Relaxed crystal structures

BiSbTe2 (P3m1), relaxed in optB86b-vdW:
{"group": "P3m1", "cell": {"a": 4.326, "c": 25.24}, "sites": [["Bi", "1a", 0, 0, 0], ["Bi", "1a", 0, 0, 0.2511], ["Bi", "1b", "1/3", "2/3", 0.5939], ["Sb", "1a", 0, 0, 0.4151], ["Sb", "1a", 0, 0, 0.8361], ["Sb", "1c", "2/3", "1/3", 0.6597], ["Te", "1b", "1/3", "2/3", 0.0707], ["Te", "1b", "1/3", "2/3", 0.336], ["Te", "1b", "1/3", "2/3", 0.7684], ["Te", "1c", "2/3", "1/3", 0.1808], ["Te", "1c", "2/3", "1/3", 0.4832], ["Te", "1c", "2/3", "1/3", 0.9166]]}

Ga2BiSb (I-42d), relaxed in optB86b-vdW:
{"group": "I-42d", "cell": {"a": 6.28, "c": 12.533}, "sites": [["Ga", "8d", 0.2604, 0.25, 0.125], ["Bi", "4a", 0, 0, 0], ["Sb", "4b", 0, 0, 0.5]]}

Sc2SnSb (Cmcm), relaxed in optB86b-vdW:
{"group": "Cmcm", "cell": {"a": 4.22, "b": 22.411, "c": 4.096}, "sites": [["Sc", "4c", 0, 0.0606, 0.25], ["Sc", "4c", 0, 0.3159, 0.25], ["Sn", "4c", 0, 0.4506, 0.25], ["Sb", "4c", 0, 0.187, 0.25]]}

Sc2SnSb (R-3m), relaxed in optB86b-vdW:
{"group": "R-3m", "cell": {"a": 3.96, "c": 22.027}, "sites": [["Sn", "3a", 0, 0, 0], ["Sb", "3b", 0, 0, 0.5], ["Sc", "6c", 0, 0, 0.2463]]}

Hf2CSb (P63/mmc), relaxed in optB86b-vdW:
{"group": "P6_3/mmc", "cell": {"a": 3.404, "c": 13.73}, "sites": [["Hf", "4f", "1/3", "2/3", 0.587], ["C", "2a", 0, 0, 0], ["Sb", "2c", "1/3", "2/3", 0.25]]}

BaSbAs2 (C2/m), relaxed in optB86b-vdW:
{"group": "C2/m", "cell": {"a": 10.276, "b": 7.946, "c": 6.228, "beta": 112.53}, "sites": [["Ba", "4i", 0.1552, 0, 0.3211], ["Sb", "4i", 0.4945, 0, 0.7676], ["As", "8j", 0.1502, 0.2228, 0.8125]]}

BaAs3 (C2/m), relaxed in optB86b-vdW:
{"group": "C2/m", "cell": {"a": 10.162, "b": 7.758, "c": 6.025, "beta": 113.4}, "sites": [["Ba", "4i", 0.164, 0, 0.3354], ["As", "4i", 0.5016, 0, 0.7927], ["As", "8j", 0.1389, 0.2315, 0.8145]]}
